Relaxed crystal structures

VMnCoGa (F-43m), relaxed in PBE:
{"group": "F-43m", "cell": {"a": 5.746}, "sites": [["Ga", "4a", 0, 0, 0], ["V", "4b", 0.5, 0.5, 0.5], ["Mn", "4c", 0.25, 0.25, 0.25], ["Co", "4d", 0.75, 0.75, 0.75]]}

VMnCoAl (F-43m), relaxed in r2SCAN:
{"group": "F-43m", "cell": {"a": 5.689}, "sites": [["Al", "4a", 0, 0, 0], ["V", "4b", 0.5, 0.5, 0.5], ["Mn", "4c", 0.25, 0.25, 0.25], ["Co", "4d", 0.75, 0.75, 0.75]]}

VMnCoAl (P42/mmc), relaxed in r2SCAN:
{"group": "P4_2/mmc", "cell": {"a": 4.045, "c": 6.02}, "sites": [["V", "2c", 0, 0.5, 0], ["Al", "2d", 0, 0.5, 0.5], ["Mn", "2e", 0, 0, 0.25], ["Co", "2f", 0.5, 0.5, 0.25]]}

VMnCoAl (P42/mmc), relaxed in PBE:
{"group": "P4_2/mmc", "cell": {"a": 4.043, "c": 5.796}, "sites": [["V", "2c", 0, 0.5, 0], ["Al", "2d", 0, 0.5, 0.5], ["Mn", "2e", 0, 0, 0.25], ["Co", "2f", 0.5, 0.5, 0.25]]}

TiMnCoSi (P42/mmc), relaxed in r2SCAN:
{"group": "P4_2/mmc", "cell": {"a": 4.004, "c": 5.752}, "sites": [["Ti", "2c", 0, 0.5, 0], ["Si", "2d", 0, 0.5, 0.5], ["Mn", "2e", 0, 0, 0.25], ["Co", "2f", 0.5, 0.5, 0.25]]}

TiMnCoGe (P42/mmc), relaxed in r2SCAN:
{"group": "P4_2/mmc", "cell": {"a": 4.19, "c": 5.891}, "sites": [["Ti", "2c", 0, 0.5, 0], ["Ge", "2d", 0, 0.5, 0.5], ["Mn", "2e", 0, 0, 0.25], ["Co", "2f", 0.5, 0.5, 0.25]]}
